Relaxed crystal structures

KCN (C2/m), relaxed in r2SCAN:
{"group": "C2/m", "cell": {"a": 5.905, "b": 5.737, "c": 13.237, "beta": 102.73}, "sites": [["K", "4i", 0.2619, 0, 0.3123], ["K", "4i", 0.3554, 0, 0.8861], ["C", "2a", 0, 0, 0], ["C", "2c", 0, 0, 0.5], ["C", "4i", 0.139, 0, 0.5906], ["N", "4i", 0.1387, 0, 0.0851], ["N", "4i", 0.2598, 0, 0.6773]]}

KCN (C2), relaxed in r2SCAN:
{"group": "C2", "cell": {"a": 5.837, "b": 5.795, "c": 13.51, "beta": 106.17}, "sites": [["K", "4c", 0.3006, 0, 0.3149], ["K", "4c", 0.341, -0.009, 0.8868], ["C", "2a", 0, -0.0089, 0], ["C", "2b", 0, 0.1204, 0.5], ["C", "4c", 0.1092, 0.0355, 0.5917], ["N", "4c", 0.1498, -0.0089, 0.0854], ["N", "4c", 0.207, -0.0143, 0.6798]]}

KCN (P1), relaxed in r2SCAN:
{"group": "P1", "cell": {"a": 4.123, "b": 4.115, "c": 13.117, "alpha": 86.45, "beta": 80.89, "gamma": 89.36}, "sites": [["K", "1a", 0.5508, 0.559, 0.1127], ["K", "1a", 0.4884, 0.4313, 0.8851], ["K", "1a", -0.0317, 0.0395, 0.3132], ["K", "1a", 1.0705, 0.975, 0.6848], ["C", "1a", 0.0196, -0.0047, -0.0011], ["C", "1a", 0.5193, 0.6676, 0.4982], ["C", "1a", 0.4709, 0.5678, 0.4081], ["C", "1a", 0.5671, 0.5378, 0.5892], ["N", "1a", 0.0737, 0.0734, 0.0843], ["N", "1a", 0.9656, 0.9172, 0.9135], ["N", "1a", 0.4378, 0.5168, 0.321], ["N", "1a", 0.5991, 0.4583, 0.6768]]}

KCN (P4/mmm), relaxed in r2SCAN:
{"group": "P4/mmm", "cell": {"a": 5.397, "c": 10.369}, "sites": [["K", "4i", 0, 0.5, 0.2033], ["C", "1a", 0, 0, 0], ["C", "1d", 0.5, 0.5, 0.5], ["C", "2h", 0.5, 0.5, 0.375], ["N", "2g", 0, 0, 0.1195], ["N", "2h", 0.5, 0.5, 0.2581]]}

KCN (C2/m), relaxed in r2SCAN:
{"group": "C2/m", "cell": {"a": 5.874, "b": 5.723, "c": 26.009, "beta": 90.88}, "sites": [["K", "4i", 0.0851, 0, 0.4404], ["K", "4i", 0.2402, 0, 0.7635], ["K", "4i", 0.2767, 0, 0.1354], ["K", "4i", 0.4073, 0, 0.6478], ["C", "2a", 0, 0, 0], ["C", "2d", 0, 0.5, 0.5], ["C", "4i", 0.0807, 0, 0.9548], ["C", "4i", 0.1785, 0, 0.9104], ["C", "4i", 0.1804, 0, 0.2913], ["N", "4i", 0.0857, 0, 0.3336], ["N", "4i", 0.2532, 0, 0.8674], ["N", "4i", 0.2738, 0, 0.2491], ["N", "4i", 0.4021, 0, 0.5417]]}

KCN (C2/m), relaxed in r2SCAN:
{"group": "C2/m", "cell": {"a": 8.092, "b": 7.499, "c": 9.149, "beta": 110.88}, "sites": [["K", "8j", 0.0766, 0.2526, 0.2937], ["C", "2a", 0, 0, 0], ["C", "2c", 0, 0, 0.5], ["C", "4i", 0.1647, 0, 0.0938], ["N", "4i", 0.1607, 0, 0.5744], ["N", "4i", 0.3126, 0, 0.1896]]}

KCN (P1), relaxed in r2SCAN:
{"group": "P1", "cell": {"a": 5.376, "b": 5.719, "c": 9.975, "alpha": 102.79, "beta": 117.4, "gamma": 85.76}, "sites": [["K", "1a", 0.824, 0.3292, 0.2937], ["K", "1a", 0.3104, 0.8144, 0.2957], ["K", "1a", 0.2891, 0.6438, 0.6997], ["K", "1a", 0.803, 0.1653, 0.7017], ["C", "1a", 0.9136, 0.0043, 0.004], ["C", "1a", 0.1086, 0.1726, 0.1023], ["C", "1a", 0.9069, 0.8186, 0.895], ["C", "1a", 0.0573, -0.0121, 0.4982], ["N", "1a", 0.2245, 0.1604, 0.5733], ["N", "1a", 0.8906, 0.8153, 0.4232], ["N", "1a", 0.2645, 0.3273, 0.203], ["N", "1a", 0.87, 0.6541, 0.7889]]}
